Relaxed surfaces of BaIn2Pb2Sb2 (R-3m)

Miller indices refer to the conventional cell with roughly a = 4.7 Å, c = 41.0 Å. A slab's termination, or an adsorbate's site, needn't be the most stable one. Unless it was free, the lattice is the bulk crystal's, which may come from another functional.

A (01-12) slab (4 Ba, 8 In, 8 Pb and 8 Sb atoms), relaxed in r2SCAN:
28
Lattice="4.7311 0 0 0 13.8368 0 0 0 31.8553" pbc="T T F"
Pb 2.366 9.915 8.49
Sb 0 8.094 9.222
In 0 0.072 9.476
Ba 2.366 5.591 9.935
Sb 0 2.906 10.737
Pb 2.366 12.198 10.875
In 2.366 1.43 11.803
In 0 8.51 12.107
Pb 0 11.402 12.557
Sb 2.366 6.998 13.073
Ba 0 4.526 13.922
Sb 2.366 1.984 14.708
Pb 0 11.76 15.481
In 0 0.755 15.917
In 2.366 7.42 15.938
Pb 2.366 10.252 16.375
Sb 0 6.191 17.147
Ba 2.366 3.649 17.933
Sb 0 1.177 18.782
Pb 2.366 10.61 19.299
In 2.366 13.501 19.748
In 0 6.745 20.053
Pb 0 9.814 20.98
Sb 2.366 5.269 21.119
Ba 0 2.584 21.92
In 2.366 8.103 22.379
Sb 2.366 0.08 22.634
Pb 0 12.096 23.365

A (01-12) slab (4 Ba, 8 In, 8 Pb and 8 Sb atoms), relaxed in r2SCAN with the first 11 atoms held:
28
Lattice="4.7311 0 0 0 13.8368 0 0 0 31.3075" pbc="T T F"
Pb 2.366 11.969 12.487
Sb 0 7.765 13.034
Ba 2.366 5.301 13.931
Sb 0 2.836 14.827
Pb 2.366 12.469 15.374
In 2.366 1.465 15.945
In 0 8.327 15.933
Pb 0 11.16 16.504
Sb 2.366 6.957 17.05
Ba 0 4.492 17.947
Sb 2.366 2.027 18.844
Pb 0 13.462 7.988
In 0 10.631 8.928
Sb 2.366 8.878 9.034
In 2.366 0.926 9.282
Ba 0 6.341 9.896
Sb 2.366 3.575 10.615
Pb 0 13.359 11.228
In 0 2.394 11.99
In 2.366 9.115 11.958
Pb 0 11.482 19.439
In 0 0.532 19.762
In 2.366 7.434 20.113
Pb 2.366 10.386 20.948
Sb 0 6.029 21.094
Ba 2.366 3.512 21.955
Sb 0 0.917 22.636
Pb 2.366 12.868 23.209

A (01-15) slab (4 Ba, 8 In, 8 Pb and 8 Sb atoms), relaxed in r2SCAN with the first 9 atoms held:
28
Lattice="4.7311 0 0 2.3656 15.1864 0 0 0 29.8825" pbc="T T F"
Pb 2.366 6.115 12.303
In 4.731 10.257 12.859
In 4.731 1.692 14.663
Pb 2.366 5.834 15.219
Sb 2.366 0.074 15.378
Ba 2.366 12.646 15.591
Sb 4.731 10.032 15.804
Pb 4.731 4.273 15.963
In 2.366 8.415 16.519
Pb 4.731 6.159 8.204
Ba 4.731 1.543 8.273
Sb 2.366 4.197 8.282
Sb 4.731 14.153 8.342
In 2.366 12.488 8.692
Pb 2.366 9.671 9.859
In 2.366 3.503 11.082
Pb 4.731 7.692 11.131
Sb 4.731 1.913 11.755
Ba 4.731 14.486 11.828
Sb 2.366 11.8 12.057
In 4.731 15.053 18.34
Pb 4.731 3.449 18.861
Sb 2.366 13.262 18.989
Ba 4.731 10.687 19.204
In 4.731 6.343 19.431
Sb 2.366 8.086 19.434
Pb 2.366 2.218 20.307
In 4.731 0.236 21.08

A (0001) slab (2 Ba, 4 In, 4 Pb and 4 Sb atoms), relaxed in r2SCAN with the first 8 atoms held:
14
Lattice="4.7311 0 0 0 8.1946 0 0 0 29.3645" pbc="T T F"
In 2.366 1.366 11.85
In 0 5.463 11.85
Sb 0 2.732 12.973
Sb 2.366 6.829 12.973
Ba 0 0 15.212
Ba 2.366 4.097 15.212
Sb 2.366 1.366 17.451
Sb 0 5.463 17.451
Pb 2.366 1.382 8.784
Pb 0 3.255 9.772
Pb 0 7.848 9.933
In 0 2.621 18.81
In 2.366 6.858 18.789
Pb 0 5.245 20.417

A (0001) slab (2 Ba, 4 In, 4 Pb and 4 Sb atoms), relaxed in r2SCAN with the first 8 atoms held:
14
Lattice="4.7311 0 0 0 8.1946 0 0 0 29.3645" pbc="T T F"
In 2.366 1.366 11.85
In 0 5.463 11.85
Sb 0 2.732 12.973
Sb 2.366 6.829 12.973
Ba 0 0 15.212
Ba 2.366 4.097 15.212
Sb 2.366 1.366 17.451
Sb 0 5.463 17.451
Pb 2.366 1.393 8.757
Pb 0 3.274 9.763
Pb 0 7.918 10.033
In 0 2.619 18.819
In 2.366 6.866 18.788
Pb 0 5.256 20.414

A (01-18) slab (4 Ba, 8 In, 8 Pb and 8 Sb atoms), relaxed in r2SCAN:
28
Lattice="4.7311 0 0 0 17.4177 0 0 0 28.165" pbc="T T F"
Pb 0 12.43 8.002
Sb 0 15.53 8.861
Ba 2.366 0.813 9.327
In 2.366 13.774 9.543
Sb 0 3.516 9.657
In 2.366 5.252 9.969
Pb 0 9.76 10.111
Pb 2.366 8.056 11.022
Sb 2.366 13.201 12.358
Ba 0 15.754 12.408
In 0 2.708 12.475
In 0 11.423 12.528
Sb 2.366 1.005 12.796
Pb 2.366 6.747 13.812
Pb 0 4.956 14.353
Sb 0 10.699 15.369
In 2.366 0.28 15.637
In 2.366 8.995 15.69
Ba 2.366 13.367 15.757
Sb 0 15.92 15.807
Pb 0 3.647 17.143
Pb 2.366 1.943 18.054
In 0 6.451 18.196
Sb 2.366 8.187 18.508
In 0 15.347 18.622
Ba 0 10.89 18.838
Sb 2.366 13.591 19.304
Pb 2.366 16.691 20.163
